Relaxed structures from a DFT study of these cases:
- tricarbonyl(trimethylenemethane)ruthenium adsorbed on a full inhibitor layer of pyridine (bound by pyridine → C5H4N* + H*; 3.8 per nm²) on bare C54-TiSi2(001)
- the reaction Ru(tmm)(CO)3 → Ru(tmm)(CO)2* + CO* (Ru(tmm)(CO)3 = tricarbonyl(trimethylenemethane)ruthenium) at a full inhibitor layer of pyridine (bound by pyridine → C5H4N* + H*; 3.8 per nm²) on bare C54-TiSi2(001)
- the reaction [C5H4N]* + Ru(tmm)(CO)3 → [C5H4N]Ru(tmm)(CO)2* + CO (Ru(tmm)(CO)3 = tricarbonyl(trimethylenemethane)ruthenium) at a full inhibitor layer of pyridine (bound by pyridine → C5H4N* + H*; 3.8 per nm²) on bare C54-TiSi2(001)
- tricarbonyl(trimethylenemethane)ruthenium adsorbed on a full inhibitor layer of pyridine (bound by pyridine → C5H4N* + H*; 3.8 per nm²), less one molecule per cell, on bare C54-TiSi2(001)
- the reaction Ru(tmm)(CO)3 → Ru(CO)3* + tmm* (Ru(tmm)(CO)3 = tricarbonyl(trimethylenemethane)ruthenium) at a full inhibitor layer of pyridine (bound by pyridine → C5H4N* + H*; 3.8 per nm²), less one molecule per cell, on bare C54-TiSi2(001)
- the reaction Ru(tmm)(CO)3 → Ru(tmm)(CO)2* + CO* (Ru(tmm)(CO)3 = tricarbonyl(trimethylenemethane)ruthenium) at a full inhibitor layer of pyridine (bound by pyridine → C5H4N* + H*; 3.8 per nm²), less one molecule per cell, on bare C54-TiSi2(001)
- the reaction [C5H4N]* + Ru(tmm)(CO)3 → [C5H4N]Ru(tmm)(CO)2* + CO (Ru(tmm)(CO)3 = tricarbonyl(trimethylenemethane)ruthenium) at a full inhibitor layer of pyridine (bound by pyridine → C5H4N* + H*; 3.8 per nm²), less one molecule per cell, on bare C54-TiSi2(001)

They can include metastable forms and reference structures, such as a clean host or a free molecule. Learned potentials proposed many of the starting structures, and made any amorphous part.

A slab (C37H36N6O3RuSi64Ti32), relaxed in r2SCAN+rVV10 with the first 48 atoms held:
179
Lattice="12.5473 0 0 -1.763 12.492 0 0 0 30" pbc="T T F"
Si 4.962 0.254 6
Ti 2.242 0.781 6
Si 12.07 1.307 6
Si 9.447 1.816 6
Ti 6.727 2.342 6
Si 4.008 2.869 6
Si 1.384 3.377 6
Ti 11.212 3.904 6
Si 8.493 4.43 6
Si 5.869 4.939 6
Ti 3.15 5.465 6
Si 0.43 5.992 6
Si 10.354 6.5 6
Ti 7.634 7.027 6
Si 4.915 7.553 6
Si 2.292 8.062 6
Ti -0.428 8.588 6
Si 9.4 9.115 6
Si 6.776 9.623 6
Ti 4.057 10.15 6
Si 1.338 10.676 6
Si -1.286 11.184 6
Ti 8.542 11.711 6
Si 5.822 12.238 6
Ti 0 0 8.127
Si 9.828 0.527 8.127
Si 7.204 1.035 8.127
Ti 4.485 1.562 8.127
Si 1.765 2.088 8.127
Si 11.689 2.596 8.127
Ti 8.97 3.123 8.127
Si 6.25 3.65 8.127
Si 3.627 4.158 8.127
Ti 0.907 4.684 8.127
Si 10.735 5.211 8.127
Si 8.112 5.719 8.127
Ti 5.392 6.246 8.127
Si 2.673 6.773 8.127
Si 0.049 7.281 8.127
Ti 9.877 7.808 8.127
Si 7.158 8.334 8.127
Si 4.534 8.842 8.127
Ti 1.815 9.369 8.127
Si -0.905 9.896 8.127
Si 9.019 10.404 8.127
Ti 6.299 10.931 8.127
Si 3.58 11.457 8.127
Si 0.956 11.965 8.127
Si 3.556 0.513 10.236
Si 5.396 2.566 10.242
Si 4.495 5.218 10.231
Si 1.819 5.735 10.232
Ti -0.854 6.18 10.241
Si 9.116 6.663 10.178
Si 6.156 7.376 10.236
Si 0.856 8.343 10.224
Ti 6.268 0.026 10.348
Si 0.924 1.024 10.253
Si 8.047 2.069 10.261
Ti 2.683 3.14 10.308
Si -0.018 3.629 10.283
Si 9.898 4.105 10.269
Si 10.767 8.821 10.34
Ti 8.121 9.316 10.272
Si 5.385 9.91 10.309
Si 2.736 10.44 10.29
Ti 0.021 10.928 10.299
Si 9.889 11.43 10.257
Si 7.197 11.926 10.296
Ti 10.764 1.544 10.373
Ti 7.175 4.7 10.375
Ti 3.545 7.86 10.364
Si 7.796 7.273 11.935
Si 3.318 1.742 12.23
Si 11.44 0.133 12.334
Ti 4.964 3.888 12.308
Si 4.031 6.32 12.316
Si 11.426 7.502 12.284
Si 7.851 10.7 12.333
Ti 8.609 0.729 12.443
Ti 0.595 2.305 12.443
Si 7.805 3.224 12.372
Si -0.291 4.844 12.377
Ti 9.412 5.394 12.388
Ti 1.384 7.029 12.358
Si 0.52 9.564 12.369
Si 4.865 11.094 12.412
Si -0.285 12.336 12.404
Si 2.287 4.589 12.502
Ti 10.466 10.175 12.47
Ti 2.237 11.745 12.509
Si 5.95 1.514 12.571
Si 10.487 3.028 12.565
Ti 5.804 8.602 12.592
Si 3.045 9.231 12.606
Si 6.838 5.404 13.189
H 4.66 7.248 13.402
H 6.883 9.969 13.385
H 5.761 11.923 13.474
H -0.535 9.972 13.568
H 0.666 11.791 13.622
C 10.353 7.518 13.822
H 6.007 4.145 13.868
N 9.911 8.797 14.092
C 2.369 3.838 14.237
C 10.321 2.331 14.322
C 5.661 0.968 14.369
N 9.478 1.241 14.377
N 1.536 2.746 14.354
N 1.885 7.519 14.395
C 2.777 8.562 14.395
N 2.955 12.475 14.479
H 10.571 5.498 14.555
N 6.365 7.819 14.607
C 6.516 6.468 14.746
C 10.175 6.494 14.766
H 3.767 5.139 15.203
C 3.135 4.264 15.32
C 9.374 9.046 15.293
H 6.973 2.312 15.386
H 11.552 3.693 15.42
C 6.223 1.538 15.511
C 1.506 2.074 15.522
C 10.883 2.842 15.493
H 0.729 6.197 15.476
H 6.17 9.648 15.538
H 9.044 10.068 15.465
C 9.267 0.643 15.569
H 0.858 1.204 15.557
C 1.432 7.02 15.556
C 3.223 9.078 15.606
H 3.917 9.907 15.594
H 6.854 12.266 15.554
C 6.221 8.577 15.707
H 1.761 11.353 15.733
C 2.543 12.102 15.705
C 6.406 5.888 16.012
C 9.609 6.768 15.999
H 6.495 4.809 16.096
C 9.236 8.079 16.275
H 10.946 11.333 16.281
C 3.081 3.579 16.525
H -0.311 10.039 16.486
C 2.257 2.457 16.618
C 10.617 2.253 16.719
H 9.476 5.983 16.734
C 5.825 1.119 16.769
C 9.804 1.114 16.751
C 1.837 7.514 16.784
C 2.757 8.561 16.808
C 4.837 0.138 16.866
C -0.865 10.864 16.923
C 6.111 8.052 16.98
C 6.179 6.67 17.135
H 8.801 8.342 17.226
H 3.677 3.901 17.371
H 2.203 1.874 17.527
H 11.04 2.661 17.631
H 9.573 0.608 17.679
H 6.261 1.556 17.661
H 1.442 7.079 17.693
H 5.977 8.717 17.823
H 3.113 8.965 17.751
H 2.702 12.289 17.824
H 12.422 0.593 17.976
C -0.272 11.638 17.965
H 6.078 6.217 18.115
O 7.944 10.587 18.396
H 1.162 10.096 18.469
C 0.615 0.092 18.589
C 9.065 10.521 18.635
O 11.293 7.403 18.92
C 0.568 10.91 18.865
C 11.129 8.535 18.952
Ru 10.933 10.44 19.01
H 0.97 0.639 19.455
H 0.961 11.417 19.738
C 10.789 10.598 20.908
O 10.724 10.726 22.044

A slab (C37H36N6O3RuSi64Ti32), relaxed in r2SCAN+rVV10 with the first 48 atoms held:
179
Lattice="12.5473 0 0 -1.763 12.492 0 0 0 30" pbc="T T F"
Si 4.962 0.254 6
Ti 2.242 0.781 6
Si 12.07 1.307 6
Si 9.447 1.816 6
Ti 6.727 2.342 6
Si 4.008 2.869 6
Si 1.384 3.377 6
Ti 11.212 3.904 6
Si 8.493 4.43 6
Si 5.869 4.939 6
Ti 3.15 5.465 6
Si 0.43 5.992 6
Si 10.354 6.5 6
Ti 7.634 7.027 6
Si 4.915 7.553 6
Si 2.292 8.062 6
Ti -0.428 8.588 6
Si 9.4 9.115 6
Si 6.776 9.623 6
Ti 4.057 10.15 6
Si 1.338 10.676 6
Si -1.286 11.184 6
Ti 8.542 11.711 6
Si 5.822 12.238 6
Ti 0 0 8.127
Si 9.828 0.527 8.127
Si 7.204 1.035 8.127
Ti 4.485 1.562 8.127
Si 1.765 2.088 8.127
Si 11.689 2.596 8.127
Ti 8.97 3.123 8.127
Si 6.25 3.65 8.127
Si 3.627 4.158 8.127
Ti 0.907 4.684 8.127
Si 10.735 5.211 8.127
Si 8.112 5.719 8.127
Ti 5.392 6.246 8.127
Si 2.673 6.773 8.127
Si 0.049 7.281 8.127
Ti 9.877 7.808 8.127
Si 7.158 8.334 8.127
Si 4.534 8.842 8.127
Ti 1.815 9.369 8.127
Si -0.905 9.896 8.127
Si 9.019 10.404 8.127
Ti 6.299 10.931 8.127
Si 3.58 11.457 8.127
Si 0.956 11.965 8.127
Si 3.556 0.513 10.236
Si 5.397 2.566 10.242
Si 4.496 5.218 10.231
Si 1.819 5.735 10.232
Ti -0.855 6.18 10.242
Si 9.116 6.662 10.177
Si 6.156 7.378 10.236
Si 0.855 8.343 10.223
Ti 6.268 0.026 10.346
Si 0.923 1.024 10.253
Si 8.047 2.07 10.262
Ti 2.683 3.14 10.308
Si -0.019 3.63 10.284
Si 9.898 4.104 10.269
Si 10.768 8.82 10.34
Ti 8.12 9.316 10.271
Si 5.385 9.91 10.31
Si 2.736 10.441 10.29
Ti 0.021 10.928 10.3
Si 9.89 11.429 10.256
Si 7.195 11.925 10.297
Ti 10.763 1.545 10.373
Ti 7.176 4.698 10.373
Ti 3.543 7.86 10.364
Si 7.797 7.275 11.937
Si 3.319 1.742 12.23
Si 11.439 0.133 12.333
Ti 4.965 3.889 12.31
Si 4.032 6.32 12.316
Si 11.425 7.5 12.286
Si 7.852 10.7 12.333
Ti 8.612 0.73 12.442
Ti 0.594 2.304 12.442
Si 7.802 3.226 12.373
Si -0.291 4.844 12.378
Ti 9.41 5.394 12.387
Ti 1.385 7.029 12.357
Si 0.52 9.563 12.368
Si 4.863 11.094 12.411
Si -0.286 12.337 12.404
Si 2.287 4.589 12.504
Ti 10.467 10.176 12.47
Ti 2.236 11.746 12.511
Si 5.951 1.514 12.569
Si 10.486 3.03 12.568
Ti 5.801 8.6 12.594
Si 3.043 9.233 12.607
Si 6.834 5.409 13.189
H 4.657 7.249 13.405
H 6.887 9.967 13.385
H 5.764 11.92 13.47
H -0.533 9.969 13.566
H 0.662 11.795 13.625
C 10.358 7.521 13.828
H 6.002 4.15 13.87
N 9.916 8.801 14.095
C 2.37 3.836 14.237
C 10.322 2.327 14.323
C 5.665 0.968 14.367
N 9.48 1.235 14.375
N 1.539 2.742 14.352
N 1.886 7.516 14.393
C 2.776 8.561 14.395
N 2.958 12.477 14.48
H 10.583 5.506 14.571
N 6.363 7.823 14.606
C 6.517 6.472 14.747
C 10.186 6.502 14.778
H 3.767 5.136 15.206
C 3.137 4.259 15.321
C 9.382 9.055 15.296
H 6.984 2.309 15.379
H 11.556 3.682 15.426
H 0.868 1.193 15.549
C 6.233 1.537 15.507
C 1.513 2.065 15.517
C 10.89 2.828 15.495
H 0.734 6.189 15.472
H 6.169 9.654 15.534
H 9.055 10.078 15.465
H 6.865 12.249 15.543
C 9.278 0.626 15.563
C 1.436 7.013 15.554
C 3.223 9.074 15.607
H 3.915 9.905 15.597
C 6.223 8.583 15.706
H 1.768 11.355 15.739
C 2.551 12.103 15.708
C 6.416 5.895 16.015
C 9.618 6.78 16.009
H 6.509 4.817 16.101
C 9.242 8.091 16.281
H 10.92 11.359 16.319
C 3.088 3.568 16.522
H -0.329 10.066 16.476
C 2.267 2.443 16.612
C 9.824 1.085 16.745
C 10.634 2.227 16.718
H 9.486 5.997 16.747
C 5.841 1.116 16.767
C 1.842 7.503 16.782
C 2.76 8.552 16.808
C 4.851 0.136 16.867
C -0.876 10.881 16.938
C 6.122 8.06 16.98
C 6.193 6.679 17.137
H 8.808 8.358 17.231
H 3.686 3.886 17.369
H 2.216 1.855 17.518
H 11.064 2.627 17.63
H 9.602 0.569 17.669
H 6.283 1.55 17.657
H 1.45 7.064 17.691
H 5.991 8.727 17.823
H 3.118 8.952 17.751
H 2.722 12.287 17.826
H 12.432 0.593 18.045
C -0.261 11.642 17.978
H 6.1 6.227 18.119
H 1.186 10.096 18.427
O 7.968 10.571 18.487
C 0.638 0.084 18.635
C 9.093 10.504 18.703
C 0.599 10.902 18.849
O 11.33 7.39 18.895
C 11.168 8.521 18.948
Ru 10.97 10.425 19.033
H 1.012 0.62 19.5
H 1.01 11.397 19.72
C 10.863 10.552 20.937
O 10.833 10.66 22.076

A slab (C37H36N6O3RuSi64Ti32), relaxed in r2SCAN+rVV10 with the first 48 atoms held:
179
Lattice="12.5473 0 0 -1.763 12.492 0 0 0 30" pbc="T T F"
Si 4.962 0.254 6
Ti 2.242 0.781 6
Si 12.07 1.307 6
Si 9.447 1.816 6
Ti 6.727 2.342 6
Si 4.008 2.869 6
Si 1.384 3.377 6
Ti 11.212 3.904 6
Si 8.493 4.43 6
Si 5.869 4.939 6
Ti 3.15 5.465 6
Si 0.43 5.992 6
Si 10.354 6.5 6
Ti 7.634 7.027 6
Si 4.915 7.553 6
Si 2.292 8.062 6
Ti -0.428 8.588 6
Si 9.4 9.115 6
Si 6.776 9.623 6
Ti 4.057 10.15 6
Si 1.338 10.676 6
Si -1.286 11.184 6
Ti 8.542 11.711 6
Si 5.822 12.238 6
Ti 0 0 8.127
Si 9.828 0.527 8.127
Si 7.204 1.035 8.127
Ti 4.485 1.562 8.127
Si 1.765 2.088 8.127
Si 11.689 2.596 8.127
Ti 8.97 3.123 8.127
Si 6.25 3.65 8.127
Si 3.627 4.158 8.127
Ti 0.907 4.684 8.127
Si 10.735 5.211 8.127
Si 8.112 5.719 8.127
Ti 5.392 6.246 8.127
Si 2.673 6.773 8.127
Si 0.049 7.281 8.127
Ti 9.877 7.808 8.127
Si 7.158 8.334 8.127
Si 4.534 8.842 8.127
Ti 1.815 9.369 8.127
Si -0.905 9.896 8.127
Si 9.019 10.404 8.127
Ti 6.299 10.931 8.127
Si 3.58 11.457 8.127
Si 0.956 11.965 8.127
Si 3.546 0.521 10.23
Si 5.392 2.571 10.239
Si 4.494 5.222 10.215
Si 1.82 5.734 10.221
Ti -0.847 6.167 10.213
Si 9.116 6.66 10.177
Si 6.148 7.387 10.225
Si 0.862 8.343 10.217
Si 0.922 1.037 10.28
Si 8.053 2.066 10.264
Ti 2.687 3.15 10.284
Si -0.014 3.611 10.294
Si 9.907 4.078 10.276
Ti 7.166 4.717 10.346
Si 10.778 8.793 10.316
Ti 8.116 9.328 10.285
Si 5.38 9.93 10.318
Si 2.732 10.451 10.283
Ti 0.017 10.919 10.278
Si 9.876 11.447 10.298
Si 7.203 11.951 10.322
Ti 6.262 0.035 10.352
Ti 3.54 7.868 10.351
Ti 10.782 1.506 10.486
Si 7.781 7.285 11.924
Si 3.279 1.763 12.212
Si 7.745 3.269 12.331
Ti 4.966 3.91 12.295
Si 4.05 6.338 12.289
Ti 1.412 7.025 12.343
Si 11.483 7.438 12.253
Si -0.274 4.856 12.359
Ti 9.398 5.398 12.384
Si 0.488 9.559 12.352
Ti 10.419 10.071 12.445
Si 7.88 10.8 12.364
Si 4.831 11.112 12.43
Si -0.419 12.286 12.379
Ti 8.551 0.786 12.488
Ti 0.605 2.328 12.499
Si 2.325 4.59 12.455
Ti 2.171 11.735 12.487
Si 5.893 1.513 12.572
Si 10.482 3.051 12.593
Ti 5.779 8.612 12.579
Si 3.03 9.248 12.6
Si 9.761 12.486 12.994
Si 6.827 5.446 13.206
H 6.857 9.99 13.33
H 4.628 7.284 13.387
H -0.582 9.917 13.549
H 5.693 11.942 13.518
H 0.586 11.765 13.562
C 10.402 7.388 13.761
H 5.998 4.175 13.855
N 9.79 8.604 13.953
C 2.394 3.948 14.238
C 5.456 1.04 14.368
N 9.151 1.559 14.445
C 10.068 2.58 14.388
N 1.863 7.526 14.383
C 2.724 8.59 14.394
N 4.575 0.003 14.458
N 1.478 2.963 14.514
H 10.861 5.465 14.575
N 6.278 7.848 14.603
C 10.325 6.39 14.739
C 6.464 6.506 14.762
H 0.365 0.393 14.921
C 11.867 0.098 15.03
H 3.872 5.301 14.988
C 9.108 8.791 15.081
C 3.171 4.515 15.246
H 8.591 9.734 15.162
H 11.292 0.944 15.385
H 6.493 2.59 15.406
H 0.682 6.21 15.443
C 5.819 1.749 15.513
H 11.337 3.889 15.509
C 1.35 7.06 15.532
H 5.991 9.686 15.494
H 8.008 0.329 15.639
C 8.703 1.159 15.648
C 10.539 3.159 15.564
C 3.075 9.169 15.608
H 3.746 10.017 15.607
C 6.069 8.619 15.684
H 1.599 11.348 15.669
C 2.312 12.161 15.661
C 1.312 2.613 15.804
H -0.414 10.976 15.798
C 9.667 6.629 15.937
H 0.562 1.869 16.032
C 6.344 5.942 16.034
C 10.056 11.483 16.021
H 6.475 4.87 16.143
C 9.069 7.865 16.115
C -1.321 10.734 16.339
C 3.008 4.12 16.565
H 9.625 5.867 16.707
H 11.146 9.7 16.652
C 4.435 0.311 16.829
C 5.321 1.384 16.752
C 9.082 1.759 16.835
C 10.032 2.776 16.799
C 2.043 3.162 16.846
C 1.639 7.632 16.758
C 2.52 8.708 16.796
H 8.059 11.87 16.767
C 8.935 11.249 16.885
C 5.939 8.108 16.961
H 8.545 8.104 17.027
C 6.057 6.733 17.137
H 8.727 10.244 17.226
H 3.601 4.567 17.355
H 5.603 1.928 17.646
H 10.388 3.23 17.716
H 1.18 7.242 17.657
H 2.762 9.187 17.738
H 4.003 0.003 17.769
H 8.678 1.4 17.773
H 5.752 8.776 17.792
H 1.849 2.825 17.854
H 5.956 6.292 18.123
Ru 10.603 11.998 18.118
C 1.434 0.274 18.746
C 11.365 0.793 19.079
O 2.359 0.73 19.274
C 10.532 10.555 19.335
O 10.753 1.517 19.742
O 10.475 9.747 20.156

A slab (C37H36N6O3RuSi64Ti32), relaxed in r2SCAN+rVV10 with the first 48 atoms held:
179
Lattice="12.5473 0 0 -1.763 12.492 0 0 0 30" pbc="T T F"
Si 4.962 0.254 6
Ti 2.242 0.781 6
Si 12.07 1.307 6
Si 9.447 1.816 6
Ti 6.727 2.342 6
Si 4.008 2.869 6
Si 1.384 3.377 6
Ti 11.212 3.904 6
Si 8.493 4.43 6
Si 5.869 4.939 6
Ti 3.15 5.465 6
Si 0.43 5.992 6
Si 10.354 6.5 6
Ti 7.634 7.027 6
Si 4.915 7.553 6
Si 2.292 8.062 6
Ti -0.428 8.588 6
Si 9.4 9.115 6
Si 6.776 9.623 6
Ti 4.057 10.15 6
Si 1.338 10.676 6
Si -1.286 11.184 6
Ti 8.542 11.711 6
Si 5.822 12.238 6
Ti 0 0 8.127
Si 9.828 0.527 8.127
Si 7.204 1.035 8.127
Ti 4.485 1.562 8.127
Si 1.765 2.088 8.127
Si 11.689 2.596 8.127
Ti 8.97 3.123 8.127
Si 6.25 3.65 8.127
Si 3.627 4.158 8.127
Ti 0.907 4.684 8.127
Si 10.735 5.211 8.127
Si 8.112 5.719 8.127
Ti 5.392 6.246 8.127
Si 2.673 6.773 8.127
Si 0.049 7.281 8.127
Ti 9.877 7.808 8.127
Si 7.158 8.334 8.127
Si 4.534 8.842 8.127
Ti 1.815 9.369 8.127
Si -0.905 9.896 8.127
Si 9.019 10.404 8.127
Ti 6.299 10.931 8.127
Si 3.58 11.457 8.127
Si 0.956 11.965 8.127
Si 3.548 0.517 10.235
Si 5.395 2.585 10.231
Si 4.491 5.223 10.219
Si 1.813 5.726 10.218
Ti -0.857 6.182 10.234
Si 9.123 6.68 10.181
Si 6.146 7.39 10.228
Si 0.833 8.352 10.209
Si 0.901 0.984 10.33
Ti 10.743 1.571 10.322
Si 8.032 2.085 10.251
Ti 2.691 3.139 10.302
Si -0.001 3.607 10.299
Si 9.897 4.115 10.262
Ti 8.095 9.314 10.257
Si 5.369 9.905 10.296
Si 2.75 10.439 10.286
Ti 0.038 10.932 10.301
Si 9.914 11.389 10.306
Si 7.183 11.919 10.293
Ti 6.26 0.032 10.351
Ti 7.17 4.715 10.354
Ti 3.533 7.868 10.36
Si 10.749 8.891 10.414
Si 7.781 7.266 11.923
Si 3.308 1.748 12.245
Si 11.16 0.219 12.293
Si 7.798 3.257 12.347
Ti 4.948 3.903 12.301
Si 4.039 6.33 12.296
Ti 1.371 7.026 12.316
Si 11.432 7.494 12.283
Si 7.852 10.681 12.327
Ti 8.578 0.736 12.43
Si -0.287 4.832 12.371
Ti 9.414 5.403 12.387
Si 0.55 9.559 12.379
Si 4.898 11.077 12.404
Si 5.955 1.568 12.525
Ti 0.542 2.238 12.527
Si 10.476 3.042 12.528
Si 2.273 4.598 12.481
Ti 2.332 11.751 12.494
Si -0.133 12.326 12.468
Ti 5.815 8.621 12.587
Si 2.995 9.185 12.684
Ti 10.487 10.374 12.769
Si 6.823 5.42 13.183
H 4.68 7.264 13.367
H 6.9 9.976 13.404
H 5.795 11.928 13.449
C -1.733 12.378 13.496
H -0.36 9.874 13.639
H 0.859 11.756 13.655
H 5.996 4.154 13.848
C 10.343 7.47 13.797
N 9.856 8.726 14.074
C 2.392 3.883 14.223
C 5.773 1.028 14.322
C 10.264 2.383 14.298
N 9.447 1.28 14.357
N 1.541 2.818 14.387
N 1.751 7.397 14.383
N 3.245 12.396 14.44
H 10.584 5.444 14.492
C 2.694 8.384 14.45
N 6.341 7.828 14.607
O 10.519 11.554 14.556
C 10.152 6.421 14.707
C 6.485 6.478 14.744
H 3.832 5.188 15.123
C 9.239 8.922 15.239
H 6.88 2.558 15.317
C 3.182 4.332 15.277
H 0.547 6.032 15.343
H 11.374 3.84 15.407
H 8.862 9.924 15.393
C 6.288 1.659 15.453
C 10.696 2.996 15.473
C 1.29 6.808 15.494
H 6.165 9.659 15.544
C 9.143 0.758 15.562
C 1.476 2.218 15.587
H -0.417 9.326 15.614
H 6.789 12.341 15.551
H 0.794 1.378 15.665
C 6.204 8.585 15.709
C 3.204 8.726 15.698
H 2.49 10.963 15.7
H 0.575 11.616 15.686
C 3.082 11.861 15.658
H 3.964 9.488 15.76
C 9.537 6.653 15.931
C 6.362 5.896 16.007
H 6.444 4.817 16.092
C 9.105 7.936 16.21
C 3.11 3.707 16.514
H 9.414 5.847 16.645
C 6.077 1.122 16.711
C 9.499 1.367 16.747
C 10.265 2.532 16.704
C 2.235 2.636 16.668
C -0.688 9.464 16.654
C 0.351 11.654 16.745
C 1.74 7.152 16.755
C 3.601 12.421 16.81
C 2.725 8.126 16.856
C 6.087 8.059 16.981
Ru 10.726 11.436 16.985
C 6.136 6.678 17.131
H 8.662 8.19 17.16
H -1.114 8.613 17.168
H 3.715 4.054 17.345
H 0.807 12.454 17.309
C -0.045 10.463 17.419
C 9.006 10.911 17.529
H 6.478 1.606 17.594
H 2.127 2.133 17.619
H 10.566 3.027 17.618
H 1.329 6.661 17.627
H 9.193 0.925 17.686
C 12.305 0.589 17.828
H 3.111 8.422 17.825
H 5.972 8.727 17.824
H 3.416 11.942 17.764
O 7.988 10.613 17.998
H 6.03 6.223 18.11
O -0.206 1.464 18.587
C -0.702 10.729 18.681
H -1.156 9.898 19.208
H -0.314 11.52 19.314

A slab (C32H31N5O3RuSi64Ti32), relaxed in r2SCAN+rVV10 with the first 48 atoms held:
168
Lattice="12.5473 0 0 -1.763 12.492 0 0 0 27.5" pbc="T T F"
Si 4.962 0.254 6
Ti 2.242 0.781 6
Si 12.07 1.307 6
Si 9.447 1.816 6
Ti 6.727 2.342 6
Si 4.008 2.869 6
Si 1.384 3.377 6
Ti 11.212 3.904 6
Si 8.493 4.43 6
Si 5.869 4.939 6
Ti 3.15 5.465 6
Si 0.43 5.992 6
Si 10.354 6.5 6
Ti 7.634 7.027 6
Si 4.915 7.553 6
Si 2.292 8.062 6
Ti -0.428 8.588 6
Si 9.4 9.115 6
Si 6.776 9.623 6
Ti 4.057 10.15 6
Si 1.338 10.676 6
Si -1.286 11.184 6
Ti 8.542 11.711 6
Si 5.822 12.238 6
Ti 0 0 8.127
Si 9.828 0.527 8.127
Si 7.204 1.035 8.127
Ti 4.485 1.562 8.127
Si 1.765 2.088 8.127
Si 11.689 2.596 8.127
Ti 8.97 3.123 8.127
Si 6.25 3.65 8.127
Si 3.627 4.158 8.127
Ti 0.907 4.684 8.127
Si 10.735 5.211 8.127
Si 8.112 5.719 8.127
Ti 5.392 6.246 8.127
Si 2.673 6.773 8.127
Si 0.049 7.281 8.127
Ti 9.877 7.808 8.127
Si 7.158 8.334 8.127
Si 4.534 8.842 8.127
Ti 1.815 9.369 8.127
Si -0.905 9.896 8.127
Si 9.019 10.404 8.127
Ti 6.299 10.931 8.127
Si 3.58 11.457 8.127
Si 0.956 11.965 8.127
Si 3.547 0.519 10.228
Si 5.409 2.584 10.24
Si 4.492 5.211 10.242
Si 9.093 6.68 10.208
Si 6.17 7.335 10.202
Si 0.857 8.348 10.243
Si 5.343 9.939 10.228
Ti 6.255 0.037 10.331
Si 0.906 1.023 10.257
Si 8.054 2.061 10.264
Ti 2.69 3.154 10.321
Si -0.018 3.646 10.291
Si 9.902 4.118 10.268
Ti 7.198 4.683 10.341
Si 1.82 5.75 10.253
Ti -0.862 6.197 10.263
Ti 8.101 9.315 10.293
Si 2.706 10.457 10.285
Ti 0.015 10.928 10.302
Si 9.873 11.426 10.264
Si 7.235 11.929 10.269
Ti 10.763 1.552 10.365
Ti 3.561 7.853 10.375
Si 10.771 8.813 10.384
Si 7.694 7.192 12.001
Si 3.275 1.723 12.231
Si 11.397 0.136 12.311
Ti 4.926 3.864 12.318
Ti 0.582 2.318 12.439
Si 7.765 3.164 12.388
Si -0.268 4.857 12.395
Ti 9.423 5.38 12.409
Si 4.163 6.36 12.357
Ti 1.435 7.064 12.401
Si 11.468 7.497 12.358
Ti 5.754 8.676 12.354
Si 0.499 9.572 12.398
Si 7.633 10.603 12.366
Si 4.962 11.143 12.37
Si -0.32 12.332 12.404
Ti 8.59 0.675 12.458
Si 2.317 4.638 12.533
Ti 10.394 10.186 12.503
Ti 2.215 11.741 12.492
Si 5.907 1.479 12.563
Si 10.449 2.999 12.579
Si 3.102 9.307 12.578
Si 6.886 5.212 13.065
H 4.95 7.244 13.456
H 6.929 9.66 13.544
H 5.678 11.997 13.549
H -0.586 9.973 13.572
H 0.644 11.802 13.616
C 10.303 7.497 13.829
N 9.742 8.75 14.032
C 2.42 3.826 14.242
C 10.301 2.28 14.342
N 1.553 2.757 14.333
C 5.622 0.935 14.361
N 9.449 1.199 14.393
N 2.064 7.593 14.415
C 2.987 8.605 14.356
N 2.954 12.406 14.454
H 10.553 5.502 14.621
C 10.013 6.445 14.716
C 8.878 8.898 15.047
H 3.91 5.008 15.226
H 8.476 9.896 15.187
C 3.238 4.161 15.322
H 6.865 2.323 15.411
H 11.574 3.598 15.447
H 4.417 9.776 15.435
H 0.826 1.207 15.487
C 6.159 1.506 15.516
C 1.512 2.045 15.476
C 10.896 2.752 15.513
C 3.669 8.993 15.51
O 10.606 11.55 15.488
C 9.236 0.588 15.576
H 1.034 6.232 15.577
C 1.774 7.025 15.6
H 6.801 12.228 15.553
C 9.068 6.61 15.722
H 1.854 11.162 15.671
C 2.59 11.958 15.668
C 8.49 7.864 15.888
H 8.803 5.777 16.363
C 3.18 3.425 16.498
C 2.296 2.348 16.572
C 10.702 11.182 16.568
C 10.659 2.129 16.729
H 7.755 8.055 16.658
C 3.372 8.401 16.729
C 5.796 1.025 16.763
C 9.813 1.017 16.756
C 2.394 7.406 16.775
H -0.775 8.318 16.801
C 3.11 12.471 16.84
H 3.815 3.677 17.339
H 0.93 10.006 17.344
H 2.223 1.737 17.463
H 11.128 2.491 17.637
H 3.884 8.713 17.632
H 9.596 0.491 17.678
H 6.215 1.458 17.664
H 2.12 6.923 17.705
C -1.152 8.419 17.813
H 2.786 12.068 17.791
H 10.649 7.695 18.116
C 0.502 10.09 18.335
Ru 10.849 10.53 18.352
C 8.974 10.244 18.571
O 7.85 10.051 18.685
C -0.329 9.027 18.809
H 1.068 10.668 19.056
C -1.613 12.249 19.183
O 0.228 0.792 19.669
C -0.97 9.273 20.064
H 10.847 8.56 20.424
H -0.435 9.832 20.822
